Relaxed structures: R-3m PdCoO2(01-12) on Pm-3m LiTl(110)

3 cells of PdCoO2(01-12) on 3 of LiTl(110), with [01-1-1] along [1-11]; the film is strained by −0.6% and −3.1% in the plane and +1.9% along its normal. The learned potential PET-MAD placed the film on the substrate, for up to three pairs of terminations. DFT then relaxed up to 6 Å on each side of the interface, with the rest of the substrate held and the rest of the film rigid, and the same atoms of each slab alone.

The interface (15 Co, 15 Li, 30 O, 15 Pd and 15 Tl atoms), relaxed in r2SCAN+rVV10:
90
Lattice="3.4298 4.8504 0 -6.8595 4.8504 0 0 0 35.84" pbc="T T F"
Li -3.442 4.851 6.831
Li -0.012 4.852 6.831
Li 3.418 4.852 6.831
Tl -1.726 2.427 6.942
Tl 1.703 2.427 6.942
Tl -1.726 7.277 6.942
Tl -5.153 4.855 9.208
Tl -1.723 4.855 9.208
Tl 1.706 4.855 9.208
Li -0.007 2.429 9.396
Li -3.436 7.279 9.396
Li -0.007 7.279 9.396
Li 0 0 11.696
Tl -1.715 2.425 11.696
Tl 1.715 2.425 11.696
Li -3.43 4.85 11.696
Li 0 4.85 11.696
Tl -1.715 7.276 11.696
Li -3.48 7.37 13.942
Tl -1.879 4.716 14.102
Li -0.083 7.181 14.051
Tl -5.101 4.93 14.231
Tl 1.91 5.1 14.161
Li 0.178 2.643 14.258
Tl -1.919 7.099 16.233
Tl -4.75 7.686 16.588
Tl -0.136 4.758 16.669
Li -6.422 5.441 16.806
Li -1.723 2.351 16.853
Li -3.743 4.374 17.029
O -0.789 1.253 18.087
O -3.027 2.934 18.116
O -5.346 4.546 18.114
Co 0.874 6.046 18.794
Co -1.387 7.689 18.781
Co -3.704 9.26 18.795
Pd 0.296 2.79 18.886
Pd -1.961 4.458 18.926
Pd -4.253 6.065 18.918
O 1.402 4.368 19.466
O -0.866 6.028 19.469
O -3.134 7.616 19.467
O -2.18 1.71 20.67
O -4.47 3.338 20.679
O -6.764 4.946 20.669
Pd -1.109 3.227 21.292
Pd -3.397 4.852 21.295
Co 1.753 4.858 21.255
Pd -5.694 6.462 21.298
Co -0.526 6.488 21.258
Co -2.814 8.099 21.258
O -0.023 4.777 21.855
O -2.304 6.396 21.856
O -4.595 8.005 21.857
O 2.071 5.309 23.074
O -0.215 6.925 23.079
O -2.503 8.543 23.078
Pd -0.275 1.986 23.663
Pd -2.562 3.603 23.663
Pd -4.848 5.219 23.663
Co 0.294 5.222 23.662
Co -1.992 6.839 23.662
Co -4.279 8.456 23.662
O 0.805 3.519 24.244
O -1.481 5.136 24.244
O -3.768 6.752 24.244
O 0.605 5.66 25.469
O -1.682 7.277 25.469
O -3.968 8.894 25.469
Pd -1.74 2.342 26.041
Pd -4.027 3.959 26.041
Pd -6.313 5.576 26.041
Co 1.117 3.963 26.065
Co -1.169 5.58 26.065
Co -3.456 7.197 26.065
O -0.657 3.878 26.633
O -2.944 5.495 26.633
O -5.23 7.112 26.633
O 1.412 4.381 27.898
O -0.874 5.998 27.898
O -3.161 7.615 27.898
Pd -0.906 1.101 28.393
Pd -3.192 2.718 28.393
Co -0.408 4.234 28.429
Pd -5.479 4.335 28.393
Co -2.694 5.85 28.429
Co -4.981 7.467 28.429
O 0.158 2.608 29.038
O -2.129 4.225 29.038
O -4.415 5.842 29.038

The strained slab of R-3m PdCoO2(01-12) alone (15 Co, 30 O and 15 Pd atoms), relaxed in r2SCAN+rVV10:
60
Lattice="3.4298 4.8504 0 -6.8595 4.8504 0 0 0 24" pbc="T T F"
O -0.716 1.368 6.634
O -3.003 2.984 6.635
O -5.289 4.601 6.634
Co 0.987 6.201 7.234
Co -1.3 7.818 7.234
Co -3.586 9.435 7.234
Pd 0.352 2.878 7.257
Pd -1.935 4.495 7.257
Pd -4.221 6.112 7.257
O 1.458 4.443 7.778
O -0.828 6.06 7.778
O -3.115 7.676 7.778
O -2.185 1.715 9.032
O -4.472 3.332 9.032
O -6.758 4.949 9.032
Pd -1.103 3.245 9.615
Pd -3.39 4.862 9.615
Co 1.754 4.861 9.596
Pd -5.676 6.478 9.615
Co -0.533 6.478 9.596
Co -2.819 8.095 9.596
O -0.022 4.775 10.189
O -2.308 6.392 10.189
O -4.595 8.009 10.189
O 2.065 5.301 11.419
O -0.221 6.918 11.419
O -2.508 8.534 11.419
Pd -0.28 1.98 12.002
Pd -2.567 3.596 12.002
Pd -4.853 5.213 12.002
Co 0.289 5.216 12.002
Co -1.997 6.833 12.002
Co -4.284 8.45 12.002
O 0.8 3.513 12.583
O -1.486 5.129 12.583
O -3.773 6.746 12.583
O 0.6 5.654 13.808
O -1.686 7.271 13.808
O -3.973 8.888 13.808
Pd -1.745 2.336 14.38
Pd -4.032 3.953 14.38
Co 1.113 3.957 14.405
Pd -6.318 5.57 14.38
Co -1.174 5.574 14.405
Co -3.46 7.19 14.405
O -0.662 3.872 14.972
O -2.949 5.489 14.972
O -5.235 7.106 14.972
O 1.407 4.375 16.238
O -0.879 5.992 16.238
O -3.166 7.609 16.238
Pd -0.911 1.095 16.732
Pd -3.197 2.712 16.732
Pd -5.484 4.329 16.732
Co -0.413 4.228 16.768
Co -2.699 5.844 16.768
Co -4.986 7.461 16.768
O 0.153 2.602 17.377
O -2.133 4.219 17.377
O -4.42 5.836 17.377
